Crystal record: Cs3Ag3AsP (R3m)

This crystal was modelled from Cs3Ag3P2 (R-3m; itself a constructed crystal) by replacing 50% of the P by As in an ordered pattern.

Method
HSE06: hybrid DFT (VASP), gave the structure
r2SCAN: meta-GGA DFT (VASP), relaxed for itself
PET-OMat-S+D3(BJ): machine-learned potential, relaxed for itself

Computing times, on virtual CPUs of a shared Intel Xeon server
Method | k-points | One run
HSE06 (VASP) | 2×2×2 | not given
r2SCAN (VASP) | 5×5×5 | not given
r2SCAN+D3(BJ) (GPAW) | 5×5×5 | 12 min on 6 CPUs
mTASK (VASP) | 5×5×5 | not given
DD-RSH-CAM (VASP) | 3×3×3 | not given
PET-OMat-S+D3(BJ) | n/a | under 1 s on 1 CPU
One run is the wall time to compute the 8-atom cell from scratch, at fixed geometry with those k-points, plus any analysis of its bands, orbitals and charges, which differs between methods. One run of DD-RSH-CAM (VASP) leaves out the run for its permittivity. Semilocal runs correct the energies, forces and stresses of HSE06 (VASP) for a coarse k-mesh, and a single run's time leaves them out.

The formation energy's elemental references include orthorhombic P. The HSE06 k-mesh is coarse, which can put its gap about 0.1 eV off.

Structure
The crystal is trigonal (R3m). Its primitive cell in POSCAR format:
Cs3Ag3AsP
1.0
3.2511 1.877 7.2954
-3.2511 1.877 7.2954
0 -3.754 7.2954
As P Ag Cs
1 1 3 3
Direct
0.2425 0.2425 0.2425
0.7586 0.7586 0.7586
0.9961 0.9961 0.5039
0.5039 0.9961 0.9961
0.9961 0.5039 0.9961
0.0002 0.0002 0.0002
0.4084 0.4084 0.4084
0.5943 0.5943 0.5943

Properties
Property | HSE06 | r2SCAN | PET-OMat-S+D3(BJ)
Band gap (eV) | 2.12 | 1.75 | n/a
Formation energy (eV/atom) | −0.387 | −0.432 | −0.297
Volume per atom (Å³) | 33.39 | 32.70 | 31.88
Bulk modulus (GPa) | 20 | 22 | 20
Harmonic-mean hole mass (m_e) | n/a | 1.07 | n/a
Shear modulus (GPa) | 7 | 8 | 6

In HSE06 the valence edge is mainly As p, P p and Ag d. mTASK in the program VASP disagrees on the harmonic-mean hole mass, giving 1.55 m_e.

Stability
At 0 K, PBEsol in the program VASP finds no imaginary vibration at the zone centre.